Relaxed structures from a DFT study of a C vacancy near the interface of SiO2 on 4H-SiC(11-20)

They can include metastable forms and reference structures, such as a clean host or a free molecule. Learned potentials proposed many of the starting structures, and made any amorphous part.

A periodic cell (C79H4O57Si106, charge +1, net moment 1 μB), relaxed in HSE06:
246
Lattice="10.6618 0 0 0 10.0772 0 0.455 0.5969 26.1351" pbc="T T T"
Si 7.782 0.129 0
C 8.059 2.059 0.331
C 2.79 2.061 0.591
Si 2.762 0.147 0.665
Si 0.981 2.61 0.743
Si 6.303 2.682 0.716
Si 4.543 5.159 0.746
C 4.495 7.046 0.687
Si 6.277 7.599 0.722
C 0.888 4.521 0.791
C 6.312 4.568 0.821
Si 9.872 5.348 0.814
C 9.962 7.259 0.802
C 0.984 9.517 0.797
Si 1.103 7.668 0.886
C 6.466 9.404 0.998
Si 8.963 2.636 2.048
C 0.059 1.982 2.243
C 5.45 2.005 2.249
Si 3.672 2.636 2.192
C 3.646 9.588 2.235
Si 0.138 0.127 2.309
Si 5.436 0.121 2.279
C 3.653 4.519 2.256
C 8.992 4.545 2.266
Si 1.879 5.134 2.294
Si 7.225 5.166 2.328
C 7.251 7.07 2.276
Si 3.675 7.681 2.273
Si 9.023 7.666 2.328
C 1.931 7.011 2.366
O 9.12 9.497 2.525
C 2.763 2.02 3.744
C 8.118 1.998 3.675
Si 2.785 0.131 3.786
Si 0.978 2.634 3.797
Si 6.324 2.631 3.78
C 0.989 4.514 3.819
C 6.327 4.522 3.827
Si 9.88 5.135 3.819
Si 4.55 5.154 3.799
C 9.893 7.047 3.832
C 4.578 7.057 3.792
Si 1.015 7.664 3.849
Si 6.344 7.677 3.819
C 1.004 9.562 3.811
C 6.354 9.565 3.814
Si 8.094 0.137 3.853
C 0.106 2.013 5.33
C 5.441 2.019 5.321
Si 3.658 2.644 5.305
Si 8.997 2.638 5.289
C 3.664 4.532 5.329
C 8.99 4.521 5.336
C 7.229 7.052 5.343
Si 3.677 7.68 5.334
C 3.672 9.572 5.317
C 8.999 9.571 5.336
Si 0.117 0.127 5.356
Si 5.447 0.13 5.353
Si 1.89 5.155 5.352
Si 7.216 5.156 5.357
C 1.901 7.052 5.362
Si 8.997 7.673 5.364
C 2.773 2.023 6.841
C 8.102 2.023 6.832
Si 0.998 2.647 6.877
Si 6.325 2.649 6.869
C 1.001 4.533 6.878
C 6.33 4.535 6.879
Si 4.556 5.166 6.871
Si 9.889 5.16 6.876
C 4.564 7.061 6.858
C 9.896 7.058 6.875
Si 1.01 7.683 6.891
Si 6.336 7.685 6.878
C 1.004 9.573 6.874
C 6.332 9.574 6.874
Si 2.78 10.207 6.865
Si 8.102 10.209 6.88
C 5.437 2.028 8.401
C 10.767 2.03 8.411
Si 3.66 2.651 8.389
Si 8.992 2.654 8.391
C 3.669 4.539 8.399
C 9 4.54 8.397
Si 1.896 5.171 8.418
Si 7.226 5.172 8.412
C 1.902 7.066 8.41
C 7.233 7.066 8.398
Si 3.676 7.69 8.395
Si 9.006 7.691 8.411
C 3.665 9.578 8.393
C 8.998 9.581 8.398
Si 5.439 10.212 8.411
Si 10.772 10.214 8.415
C 2.766 2.028 9.91
C 8.098 2.035 9.923
Si 6.323 2.659 9.948
C 1.01 4.546 9.949
C 6.341 4.546 9.942
Si 4.567 5.175 9.938
Si 9.899 5.178 9.931
C 4.575 7.067 9.909
C 9.907 7.072 9.93
Si 1.015 7.7 9.946
Si 6.348 7.698 9.933
C 0.995 9.591 9.944
C 6.329 9.587 9.934
Si 2.771 10.214 9.933
Si 8.103 10.218 9.936
Si 0.993 2.66 9.963
Si 3.647 2.657 11.444
C 7.267 7.08 11.45
Si 3.689 7.689 11.439
C 5.423 2.043 11.485
C 10.753 2.057 11.519
Si 8.983 2.667 11.464
C 3.679 4.538 11.465
C 9.017 4.555 11.456
Si 1.914 5.186 11.486
Si 7.241 5.184 11.473
C 1.916 7.079 11.464
Si 9.036 7.712 11.469
C 3.661 9.579 11.46
C 8.991 9.598 11.46
Si 5.424 10.229 11.467
Si 10.764 10.235 11.488
C 2.713 2.017 12.918
C 4.64 7.017 12.901
C 8.062 2.029 12.985
Si 6.31 2.672 13.04
C 6.363 4.554 13.02
Si 4.583 5.141 13.009
Si 9.937 5.215 12.968
C 9.944 7.096 13.002
Si 1.062 7.727 13.015
Si 6.371 7.724 12.961
C 0.983 9.603 13.015
C 6.29 9.614 12.99
Si 2.749 10.216 12.993
Si 8.067 10.21 12.991
Si 0.996 2.706 13.076
C 1.065 4.603 13.052
Si 3.549 2.585 14.44
Si 8.953 2.722 14.427
Si 3.854 7.672 14.399
C 9.023 4.601 14.467
Si 7.275 5.293 14.494
C 2.07 7.195 14.525
C 7.251 7.153 14.504
Si 9.011 7.689 14.525
C 3.704 9.514 14.478
C 8.972 9.544 14.468
Si 10.679 10.203 14.519
C 5.336 2.037 14.566
C 10.694 2.024 14.605
C 3.708 4.488 14.586
Si 1.979 5.316 14.599
Si 5.428 10.219 14.574
H 8.477 9.918 15.371
H 2.849 2.078 15.635
O 4.758 7.272 15.735
O 0.946 5.044 15.821
O 9.693 6.913 15.842
O 3.042 9.482 15.777
O 6.189 9.477 15.824
O 8.398 2.346 15.934
O 5.45 2.688 15.861
O 6.424 4.999 15.851
Si 10.003 5.306 15.904
Si 1.781 8.402 15.944
O 0.545 9.442 15.863
O 10.938 2.424 15.998
Si 4.979 4.279 15.98
Si 6.29 7.836 15.974
Si 9.611 2.816 16.928
O 9.565 4.432 17.203
O 1.72 7.597 17.327
O 4.369 4.637 17.417
O 6.95 7.563 17.435
O 9.515 2.098 18.332
Si 1.81 7.845 18.913
Si 7.193 8.209 18.913
Si 4.602 4.313 18.971
O 8.67 8.889 19.013
O 4.089 2.827 19.248
O 3.391 8.083 19.182
O 5.907 9.174 19.163
O 6.176 4.383 19.328
O 0.72 8.998 19.258
O 3.691 10.472 19.664
O 1.458 6.551 19.821
Si 9.286 2.157 19.921
O 3.773 5.323 19.894
Si 4.449 9.091 19.857
Si 9.95 9.257 19.965
O 7.16 7.152 20.122
Si 3.309 1.823 20.206
O 1.729 2.114 20.184
O 7.757 2.51 20.31
O 9.769 0.714 20.414
O 10.172 3.279 20.665
Si 6.895 3.828 20.669
Si 2.499 5.759 20.777
Si 0.988 3.07 21.253
O 7.774 4.997 21.342
O 1.732 4.49 21.397
O 10.007 8.427 21.364
O 4.617 8.71 21.421
Si 7.198 6.483 21.583
O 5.733 3.525 21.745
O 3.689 1.941 21.772
O 3.061 6.654 22.009
O 5.707 6.463 22.216
Si 4.428 7.433 22.389
O 8.205 9.898 22.483
Si 4.989 2.384 22.58
O 6.006 1.146 22.672
O 0.976 2.395 22.742
O 8.128 7.247 22.663
Si 9.075 8.55 22.67
Si 7.46 0.972 23.299
O 8.303 2.351 23.458
O 4.374 7.937 23.926
O 10.143 4.019 24.047
O 4.564 2.866 24.054
Si 0.891 3.237 24.111
O 9.871 8.635 24.081
O 2.283 4.051 24.326
O 7.581 4.684 24.378
Si 8.7 3.475 24.57
O 7.287 10.588 24.818
Si 3.657 3.643 25.125
Si 3.923 8.349 25.399
Si 7.725 5.834 25.53
O 7.4 7.447 25.52
O 3.884 9.991 25.548
O 0.747 2.51 25.563
O 4.318 5.068 25.557
Si 10.004 9.186 25.599
H 5.93 2.851 25.722
O 9.328 5.694 25.715
O 2.405 7.798 25.695
O 0.75 10.064 25.66
H 1.873 5.497 26.049

A periodic cell (C79H4O57Si106), relaxed in HSE06:
246
Lattice="10.6618 0 0 0 10.0772 0 0.455 0.5969 26.1351" pbc="T T T"
Si 7.708 0.101 0.014
C 8.044 2.058 0.314
C 2.788 2.054 0.599
Si 2.767 0.135 0.678
Si 6.293 2.67 0.719
C 4.495 7.046 0.699
Si 6.278 7.681 0.737
Si 0.979 2.6 0.752
C 0.882 4.511 0.799
C 6.305 4.561 0.833
Si 4.546 5.167 0.756
Si 9.867 5.347 0.824
C 9.956 7.253 0.804
C 0.981 9.51 0.805
Si 1.093 7.661 0.886
C 6.412 9.447 0.954
Si 8.949 2.626 2.034
Si 5.468 0.097 2.241
C 0.051 1.972 2.248
Si 3.678 2.627 2.197
C 3.644 9.582 2.248
Si 0.128 0.114 2.314
C 5.447 1.999 2.258
C 3.648 4.512 2.264
C 8.986 4.534 2.273
Si 1.876 5.13 2.297
Si 7.218 5.164 2.335
C 7.242 7.051 2.288
Si 3.672 7.682 2.275
Si 9.003 7.663 2.324
C 1.924 7.005 2.372
O 9.133 9.483 2.556
C 8.11 1.989 3.675
Si 2.785 0.122 3.785
Si 8.073 0.123 3.841
C 2.757 2.013 3.751
Si 0.972 2.627 3.796
Si 6.316 2.621 3.779
C 0.983 4.507 3.825
C 6.32 4.511 3.838
Si 9.872 5.13 3.817
Si 4.546 5.15 3.8
C 9.885 7.041 3.835
C 4.571 7.051 3.8
Si 1.006 7.659 3.847
Si 6.34 7.681 3.816
C 1.001 9.557 3.821
C 6.332 9.563 3.843
C 0.099 2.008 5.334
C 5.433 2.012 5.331
Si 3.653 2.638 5.305
Si 8.988 2.629 5.281
C 3.657 4.526 5.335
C 8.983 4.514 5.34
Si 1.884 5.15 5.35
Si 3.672 7.676 5.332
C 3.664 9.567 5.33
C 8.989 9.568 5.341
Si 7.209 5.153 5.355
C 1.894 7.047 5.366
C 7.221 7.047 5.352
Si 8.988 7.669 5.359
Si 0.107 10.197 5.354
Si 5.442 10.197 5.357
C 2.766 2.019 6.848
C 8.096 2.018 6.835
Si 0.99 2.643 6.874
Si 6.317 2.644 6.866
C 0.995 4.529 6.882
C 6.324 4.53 6.885
Si 4.551 5.162 6.869
Si 9.882 5.156 6.871
C 4.558 7.057 6.864
C 9.889 7.054 6.879
Si 1.003 7.679 6.887
Si 6.33 7.682 6.877
C 0.996 9.569 6.88
C 6.324 9.571 6.891
Si 2.773 10.202 6.863
Si 8.094 10.203 6.878
C 5.431 2.026 8.408
C 10.76 2.027 8.415
Si 3.654 2.648 8.388
Si 8.985 2.65 8.386
C 3.664 4.536 8.404
C 8.995 4.537 8.4
Si 1.891 5.168 8.414
Si 7.22 5.169 8.41
C 1.896 7.064 8.413
C 7.228 7.063 8.404
Si 3.67 7.687 8.393
Si 9 7.688 8.408
C 3.658 9.576 8.4
C 8.992 9.578 8.403
Si 5.433 10.209 8.413
Si 10.766 10.211 8.413
C 2.76 2.027 9.915
C 8.093 2.033 9.925
Si 6.318 2.657 9.947
C 6.336 4.545 9.946
Si 4.562 5.173 9.936
Si 9.894 5.176 9.928
C 4.571 7.066 9.913
C 9.903 7.071 9.932
Si 1.01 7.698 9.943
Si 6.344 7.696 9.932
C 0.99 9.59 9.948
C 6.323 9.586 9.943
Si 2.766 10.212 9.932
Si 8.098 10.216 9.934
Si 0.988 2.658 9.96
C 1.005 4.545 9.951
Si 3.642 2.656 11.443
Si 3.685 7.689 11.438
C 5.417 2.043 11.488
C 10.748 2.056 11.521
Si 8.978 2.667 11.46
C 3.675 4.538 11.469
C 9.013 4.554 11.456
Si 1.91 5.185 11.483
Si 7.237 5.184 11.471
C 1.912 7.079 11.465
C 7.264 7.08 11.453
Si 9.032 7.711 11.466
C 3.657 9.579 11.463
C 8.987 9.597 11.463
Si 5.42 10.229 11.468
Si 10.76 10.234 11.486
C 2.709 2.018 12.921
C 4.638 7.017 12.903
C 8.057 2.03 12.984
Si 6.306 2.672 13.039
C 6.359 4.555 13.021
Si 4.579 5.142 13.009
Si 9.934 5.216 12.964
C 9.941 7.097 13.001
Si 1.06 7.728 13.013
Si 6.369 7.724 12.96
C 0.98 9.604 13.018
C 6.287 9.614 12.992
Si 2.746 10.216 12.991
Si 8.064 10.21 12.99
Si 0.991 2.706 13.075
C 1.062 4.604 13.053
Si 3.546 2.588 14.44
Si 8.949 2.724 14.422
Si 3.854 7.674 14.399
C 9.02 4.604 14.464
Si 7.272 5.295 14.492
C 2.069 7.196 14.523
C 7.248 7.156 14.506
Si 9.008 7.691 14.522
C 3.702 9.517 14.476
C 8.97 9.546 14.468
Si 10.677 10.203 14.52
C 5.333 2.038 14.566
C 10.688 2.025 14.605
C 3.707 4.49 14.592
Si 1.977 5.318 14.598
Si 5.426 10.221 14.571
H 8.474 9.918 15.372
H 2.848 2.083 15.639
O 4.758 7.278 15.737
O 0.942 5.046 15.82
O 9.692 6.918 15.84
O 3.038 9.486 15.775
O 6.186 9.484 15.824
O 8.388 2.353 15.928
O 5.45 2.687 15.862
O 6.424 5.001 15.851
Si 10.001 5.311 15.898
Si 1.782 8.401 15.943
O 0.543 9.44 15.865
O 10.927 2.429 15.999
Si 4.98 4.279 15.986
Si 6.291 7.844 15.976
Si 9.597 2.826 16.924
O 9.557 4.442 17.198
O 1.738 7.588 17.319
O 4.384 4.632 17.428
O 6.957 7.58 17.434
O 9.49 2.114 18.326
Si 1.832 7.837 18.906
Si 7.202 8.223 18.918
Si 4.63 4.303 18.983
O 8.681 8.899 19.02
O 4.125 2.811 19.249
O 3.414 8.077 19.173
O 0.738 8.987 19.237
O 5.916 9.192 19.165
O 6.203 4.377 19.334
O 3.679 10.466 19.664
O 1.484 6.54 19.808
Si 9.306 2.168 19.922
O 3.793 5.309 19.904
Si 4.458 9.095 19.862
Si 9.977 9.26 19.962
O 7.154 7.152 20.109
Si 3.33 1.823 20.215
O 1.755 2.136 20.188
O 7.782 2.517 20.337
O 9.835 0.73 20.376
O 10.198 3.296 20.647
Si 6.915 3.838 20.691
Si 2.52 5.759 20.782
Si 1.003 3.08 21.262
O 7.787 5.021 21.348
O 1.746 4.5 21.407
O 10.047 8.432 21.356
O 4.624 8.718 21.424
Si 7.205 6.508 21.586
O 5.739 3.538 21.749
O 3.715 1.936 21.775
O 3.073 6.668 22.002
O 5.713 6.475 22.212
O 8.256 9.958 22.337
Si 4.436 7.445 22.404
Si 5.012 2.386 22.593
O 8.125 7.31 22.637
O 6.037 1.157 22.661
O 0.977 2.403 22.745
Si 9.09 8.603 22.651
Si 7.529 1.005 23.223
O 8.283 2.433 23.396
O 4.371 7.939 23.935
O 4.565 2.87 24.054
Si 0.888 3.24 24.125
O 10.146 4.027 24.053
O 9.861 8.692 24.067
O 2.288 4.043 24.33
O 7.578 4.722 24.379
Si 8.687 3.5 24.57
O 7.488 10.516 24.687
Si 3.662 3.638 25.141
Si 3.924 8.346 25.42
O 7.397 7.46 25.547
O 3.847 9.985 25.538
O 0.747 2.505 25.568
O 4.313 5.067 25.568
Si 7.714 5.854 25.555
Si 9.974 9.215 25.614
H 5.915 2.863 25.722
O 9.321 5.685 25.728
O 2.404 7.782 25.702
O 0.754 10.054 25.665
H 1.87 5.489 26.058

A periodic cell (C79H4O57Si106, charge -2), relaxed in HSE06:
246
Lattice="10.6618 0 0 0 10.0772 0 0.455 0.5969 26.1351" pbc="T T T"
C 8.008 2.144 0.326
C 2.833 2.076 0.591
Si 2.81 0.15 0.689
C 4.518 7.069 0.714
Si 1.027 2.659 0.766
Si 6.277 2.746 0.754
C 0.895 4.572 0.787
C 6.3 4.592 0.842
Si 4.553 5.192 0.766
Si 6.323 7.663 0.793
C 1.081 9.544 0.807
Si 9.865 5.413 0.881
C 9.952 7.333 0.88
Si 1.122 7.709 0.969
C 6.552 9.42 1.092
Si 8.991 2.621 2.055
C 0.135 2.069 2.236
Si 3.699 2.628 2.206
Si 5.497 0.083 2.308
Si 0.043 0.175 2.279
C 5.46 1.994 2.266
C 3.661 4.515 2.267
C 8.991 4.536 2.288
Si 1.888 5.142 2.308
C 7.186 6.964 2.311
Si 3.692 7.689 2.301
C 3.681 9.586 2.255
Si 7.218 5.14 2.358
C 1.954 7.007 2.414
Si 8.852 7.843 2.463
C 8.14 1.905 3.629
Si 8.214 9.923 3.579
Si 2.792 0.11 3.783
C 2.784 2.007 3.756
Si 1.004 2.634 3.778
Si 6.367 2.564 3.78
C 1.004 4.511 3.837
Si 4.565 5.135 3.806
Si 9.886 5.134 3.818
C 4.574 7.031 3.827
C 9.905 7.018 3.847
Si 6.34 7.676 3.822
C 1.036 9.557 3.807
C 6.329 4.464 3.853
Si 1.001 7.675 3.859
C 6.32 9.544 3.879
Si 8.996 2.567 5.225
C 0.12 1.988 5.32
C 5.451 1.988 5.34
Si 3.677 2.619 5.298
C 3.668 4.51 5.343
C 8.995 4.475 5.336
Si 1.896 5.15 5.347
Si 7.229 5.129 5.345
Si 3.676 7.671 5.336
Si 9.013 7.659 5.342
C 9.027 9.534 5.31
C 3.678 9.557 5.345
Si 0.121 10.171 5.31
C 1.904 7.042 5.385
C 7.239 7.024 5.357
Si 5.461 10.172 5.355
C 2.778 2 6.848
C 8.111 1.991 6.821
Si 0.999 2.62 6.849
Si 8.119 10.175 6.814
Si 6.337 2.62 6.852
C 1.006 4.508 6.884
C 6.337 4.509 6.889
Si 4.566 5.146 6.86
Si 9.89 5.129 6.854
C 4.572 7.039 6.873
C 9.9 7.024 6.89
Si 1.007 7.666 6.884
Si 6.348 7.664 6.865
C 6.345 9.548 6.898
C 1.007 9.555 6.879
Si 2.78 10.182 6.853
C 5.442 2.005 8.408
C 10.769 2.006 8.41
Si 3.664 2.628 8.373
Si 8.993 2.623 8.36
C 3.673 4.517 8.404
C 9.003 4.511 8.4
Si 1.898 5.149 8.402
Si 7.232 5.148 8.399
C 1.907 7.045 8.421
C 7.238 7.041 8.411
Si 3.681 7.67 8.385
Si 9.011 7.668 8.393
C 3.672 9.557 8.403
C 8.999 9.558 8.388
Si 5.45 10.187 8.398
Si 10.772 10.189 8.389
C 2.767 2.007 9.912
C 8.1 2.011 9.92
Si 0.993 2.637 9.941
Si 6.326 2.636 9.933
C 6.343 4.524 9.947
Si 4.569 5.153 9.924
Si 9.899 5.155 9.913
C 4.578 7.046 9.918
C 9.909 7.05 9.936
Si 1.016 7.679 9.934
Si 6.352 7.676 9.922
C 0.996 9.571 9.945
C 6.331 9.565 9.945
Si 2.773 10.191 9.918
Si 8.107 10.193 9.909
C 1.011 4.525 9.951
Si 3.647 2.636 11.429
Si 8.982 2.646 11.446
Si 3.69 7.67 11.43
C 5.422 2.023 11.487
C 10.751 2.036 11.517
C 3.678 4.519 11.465
C 9.017 4.534 11.456
Si 1.913 5.166 11.472
Si 7.241 5.164 11.461
C 1.916 7.06 11.47
C 7.268 7.06 11.457
Si 9.037 7.692 11.456
C 3.661 9.56 11.464
C 8.991 9.578 11.457
Si 5.426 10.208 11.456
Si 10.764 10.214 11.47
C 2.711 1.998 12.916
C 4.638 6.999 12.906
C 8.06 2.01 12.986
Si 6.308 2.653 13.03
C 6.361 4.536 13.021
Si 4.581 5.123 12.995
Si 9.934 5.195 12.956
C 9.942 7.077 13.004
Si 1.06 7.708 13.007
Si 6.37 7.705 12.954
C 0.982 9.585 13.013
C 6.288 9.595 12.992
Si 2.748 10.196 12.982
Si 8.067 10.19 12.976
Si 0.993 2.687 13.059
C 1.063 4.585 13.05
Si 3.546 2.569 14.427
Si 8.951 2.704 14.421
Si 3.85 7.656 14.394
C 9.019 4.585 14.466
Si 7.268 5.276 14.488
C 7.247 7.138 14.509
C 2.066 7.18 14.532
Si 9.008 7.672 14.516
C 3.7 9.498 14.477
C 8.97 9.527 14.462
Si 10.677 10.188 14.503
C 5.333 2.021 14.563
C 10.692 2.009 14.595
C 3.704 4.471 14.577
Si 1.975 5.299 14.587
Si 5.426 10.202 14.563
H 8.476 9.902 15.365
H 2.856 2.07 15.632
O 4.751 7.261 15.738
O 0.944 5.033 15.817
O 9.687 6.9 15.843
O 3.039 9.467 15.782
O 6.183 9.466 15.824
O 8.408 2.33 15.94
O 5.447 2.675 15.86
O 6.417 4.985 15.851
Si 10.001 5.293 15.892
Si 1.774 8.392 15.944
O 0.543 9.439 15.856
O 0.284 2.408 15.991
Si 4.969 4.267 15.968
Si 6.284 7.824 15.971
Si 9.625 2.804 16.924
O 9.57 4.421 17.197
O 1.681 7.617 17.344
O 4.332 4.636 17.389
O 6.926 7.556 17.442
O 9.558 2.1 18.336
Si 1.741 7.898 18.93
Si 7.152 8.23 18.914
Si 4.559 4.373 18.958
O 8.612 8.948 18.979
O 5.849 9.172 19.144
O 3.313 8.159 19.203
O 0.64 9.05 19.246
O 4.031 2.901 19.272
O 6.136 4.467 19.285
O 3.706 0.461 19.638
O 3.721 5.419 19.828
O 1.399 6.607 19.844
Si 9.263 2.208 19.92
Si 4.406 9.133 19.876
Si 9.869 9.301 19.972
O 7.155 7.204 20.139
Si 3.301 1.862 20.238
O 1.713 2.11 20.23
O 7.732 2.614 20.215
O 9.661 0.749 20.442
Si 6.857 3.907 20.631
O 10.17 3.308 20.662
Si 2.47 5.808 20.771
Si 0.975 3.091 21.289
O 7.752 5.053 21.312
O 9.921 8.453 21.339
O 1.734 4.511 21.355
O 4.571 8.753 21.433
Si 7.183 6.534 21.61
O 5.665 3.622 21.669
O 3.719 1.944 21.785
O 3.042 6.691 21.995
O 5.678 6.516 22.197
O 6.154 1.262 22.438
Si 4.398 7.476 22.425
Si 5.045 2.425 22.553
O 8.115 7.276 22.681
O 0.966 2.435 22.765
Si 9.133 8.528 22.757
O 8.287 9.899 22.772
Si 7.478 1.086 23.352
O 8.389 2.432 23.43
O 4.334 7.952 23.948
O 4.633 2.897 24.021
O 10.148 8.374 24
O 10.186 4.071 24.098
Si 0.915 3.259 24.169
O 2.344 4.024 24.311
O 7.616 4.76 24.377
Si 8.719 3.534 24.617
O 6.898 0.947 24.816
Si 3.722 3.643 25.148
O 7.397 7.483 25.545
Si 3.933 8.366 25.463
Si 10.257 9.044 25.496
O 3.926 10.004 25.546
O 9.139 10.167 25.499
O 0.784 2.516 25.593
O 4.337 5.097 25.555
Si 7.729 5.88 25.58
O 0.953 9.975 25.605
H 5.874 2.951 25.774
O 9.333 5.74 25.763
O 2.428 7.786 25.77
Si 7.909 0.925 26.123
H 1.875 5.591 26.062

A periodic cell (C79H4O57Si106, charge +2), relaxed in HSE06:
246
Lattice="10.6618 0 0 0 10.0772 0 0.455 0.5969 26.1351" pbc="T T T"
Si 8.03 0.21 0.181
C 8.103 2.109 0.428
Si 2.774 0.17 0.629
C 2.79 2.088 0.574
Si 0.985 2.64 0.745
Si 6.313 2.727 0.726
Si 4.549 5.183 0.731
C 4.517 7.068 0.66
Si 6.305 7.571 0.663
C 6.465 9.444 0.692
C 0.9 4.548 0.786
C 6.329 4.603 0.804
Si 9.886 5.363 0.795
C 9.983 7.278 0.791
C 1.005 9.537 0.772
Si 1.131 7.687 0.885
Si 8.995 2.694 2.099
Si 5.449 0.155 2.167
C 0.078 2.015 2.248
C 5.458 2.03 2.219
Si 3.676 2.662 2.176
C 3.668 4.543 2.241
C 7.262 7.118 2.23
C 3.67 9.613 2.187
Si 0.171 0.162 2.292
C 9.006 4.594 2.26
Si 1.894 5.158 2.289
Si 7.236 5.204 2.313
Si 3.699 7.705 2.253
Si 9.042 7.689 2.314
C 1.955 7.036 2.356
O 9.133 9.543 2.459
C 2.782 2.044 3.725
C 8.132 2.033 3.676
C 6.378 9.59 3.698
Si 2.811 0.157 3.759
Si 8.111 0.173 3.83
Si 1.001 2.663 3.799
Si 6.338 2.659 3.766
C 1.006 4.543 3.81
C 6.341 4.551 3.804
Si 4.563 5.179 3.788
Si 9.899 5.172 3.817
C 4.596 7.082 3.768
C 9.911 7.083 3.814
Si 1.037 7.691 3.84
Si 6.358 7.703 3.786
C 1.027 9.587 3.785
Si 0.136 0.153 5.339
Si 5.464 0.153 5.297
C 0.122 2.038 5.318
C 5.459 2.041 5.294
Si 3.676 2.667 5.293
Si 9.015 2.667 5.293
C 3.68 4.555 5.312
C 9.005 4.55 5.323
Si 1.907 5.179 5.347
Si 7.231 5.182 5.343
C 1.918 7.076 5.346
C 7.243 7.081 5.309
Si 3.694 7.702 5.318
C 3.693 9.593 5.283
C 9.014 9.597 5.303
Si 9.012 7.7 5.351
C 2.79 2.043 6.822
C 8.118 2.044 6.82
C 4.579 7.081 6.837
C 6.348 9.595 6.823
Si 2.799 10.228 6.845
Si 1.014 2.668 6.871
Si 6.341 2.669 6.855
C 1.016 4.555 6.865
C 6.345 4.556 6.859
Si 4.571 5.186 6.861
Si 9.904 5.183 6.87
C 9.91 7.081 6.857
Si 1.025 7.704 6.88
Si 6.35 7.705 6.856
C 1.021 9.594 6.85
Si 8.118 10.232 6.86
C 5.453 2.045 8.38
C 10.782 2.047 8.396
Si 3.676 2.668 8.377
Si 9.008 2.672 8.386
C 3.684 4.556 8.383
C 9.014 4.558 8.384
Si 1.911 5.189 8.41
Si 7.24 5.19 8.401
C 1.915 7.084 8.395
C 7.245 7.085 8.375
Si 3.689 7.706 8.383
Si 9.019 7.709 8.399
C 3.681 9.595 8.369
C 9.012 9.599 8.374
Si 5.454 10.229 8.382
Si 10.788 10.232 8.4
C 2.781 2.042 9.893
C 8.113 2.048 9.911
Si 6.338 2.672 9.936
C 1.023 4.56 9.936
C 6.354 4.56 9.926
Si 4.579 5.188 9.928
Si 9.912 5.192 9.925
C 4.587 7.081 9.893
C 9.918 7.087 9.916
Si 1.027 7.713 9.937
Si 6.36 7.711 9.918
C 1.009 9.605 9.926
C 6.342 9.601 9.908
Si 2.786 10.227 9.919
Si 8.117 10.232 9.921
Si 1.008 2.674 9.953
Si 3.662 2.667 11.431
C 9.028 4.565 11.446
C 7.276 7.091 11.435
Si 3.699 7.699 11.429
C 3.673 9.589 11.445
C 9.002 9.608 11.444
C 5.438 2.053 11.468
C 10.766 2.067 11.502
Si 8.996 2.677 11.458
C 3.69 4.548 11.452
Si 1.925 5.196 11.478
Si 7.252 5.194 11.464
C 1.926 7.09 11.453
Si 9.046 7.721 11.46
Si 5.436 10.239 11.452
Si 10.776 10.245 11.474
C 2.727 2.023 12.902
C 4.646 7.024 12.891
C 8.077 2.035 12.98
Si 6.323 2.677 13.031
C 1.075 4.61 13.041
C 6.373 4.56 13.009
Si 4.593 5.148 13
Si 9.946 5.22 12.964
C 9.951 7.102 12.993
Si 1.07 7.733 13.009
Si 6.379 7.73 12.95
C 0.994 9.609 12.999
C 6.299 9.62 12.976
Si 2.76 10.222 12.984
Si 8.077 10.216 12.98
Si 1.01 2.713 13.059
Si 3.562 2.587 14.427
Si 8.97 2.722 14.429
Si 3.857 7.675 14.392
C 9.03 4.602 14.466
Si 7.282 5.295 14.489
C 2.073 7.2 14.525
C 7.258 7.154 14.494
Si 9.018 7.693 14.519
C 3.711 9.517 14.476
C 8.982 9.548 14.455
Si 10.689 10.21 14.502
C 5.349 2.037 14.556
C 10.714 2.03 14.583
C 3.717 4.49 14.576
Si 1.988 5.32 14.592
Si 5.439 10.218 14.569
H 8.487 9.926 15.357
H 2.863 2.075 15.621
O 4.758 7.265 15.726
O 5.464 2.69 15.85
O 6.426 5.004 15.847
O 0.955 5.052 15.815
O 9.695 6.914 15.839
O 0.553 9.459 15.849
O 3.052 9.478 15.78
O 6.197 9.466 15.818
O 8.444 2.333 15.948
Si 10.012 5.307 15.902
Si 1.78 8.41 15.947
O 0.324 2.428 15.97
Si 4.984 4.278 15.971
Si 6.291 7.824 15.964
Si 9.674 2.804 16.921
O 9.595 4.419 17.204
O 1.667 7.634 17.349
O 4.357 4.615 17.409
O 6.934 7.518 17.431
O 9.661 2.068 18.327
Si 1.729 7.821 18.942
Si 7.156 8.149 18.914
Si 4.543 4.294 18.965
O 8.61 8.873 19.017
O 3.307 8.044 19.238
O 5.854 9.087 19.16
O 4.035 2.81 19.262
O 6.1 4.373 19.374
O 0.636 8.951 19.357
O 3.682 10.441 19.647
O 1.38 6.508 19.833
Si 9.301 2.135 19.888
O 3.708 5.306 19.881
Si 4.401 9.042 19.857
Si 9.85 9.239 20.008
Si 3.282 1.778 20.206
O 1.7 2.058 20.209
O 7.754 2.488 20.154
O 7.173 7.111 20.151
O 9.667 0.69 20.468
Si 6.876 3.741 20.635
O 10.147 3.233 20.715
Si 2.445 5.733 20.777
Si 0.973 3.027 21.273
O 7.732 4.903 21.349
O 1.71 4.45 21.415
O 9.796 8.465 21.437
O 4.6 8.677 21.425
Si 7.164 6.388 21.584
O 3.675 1.86 21.779
O 5.833 3.27 21.766
O 3.018 6.629 22.009
O 5.661 6.393 22.196
Si 4.398 7.39 22.373
Si 4.934 2.298 22.639
O 8.101 7.07 22.729
O 0.999 2.349 22.766
Si 8.967 8.42 22.797
O 5.802 0.993 23.047
O 7.947 9.666 23.011
Si 7.213 0.795 23.715
O 8.169 2.092 23.808
O 4.381 7.911 23.913
O 4.503 2.96 24.031
O 10.061 3.887 24.005
Si 0.861 3.204 24.117
O 9.925 8.502 24.107
O 2.21 4.088 24.347
O 7.577 4.604 24.407
Si 8.672 3.396 24.663
Si 3.608 3.702 25.12
O 6.976 0.589 25.399
Si 3.928 8.353 25.373
O 4.295 5.113 25.548
Si 7.749 5.815 25.495
O 7.425 7.433 25.461
O 3.899 10.001 25.515
O 0.725 2.515 25.59
Si 10.088 9.146 25.566
O 0.786 10.075 25.622
H 5.983 2.915 25.695
O 9.357 5.687 25.681
O 2.413 7.812 25.685
H 1.88 5.526 26.042
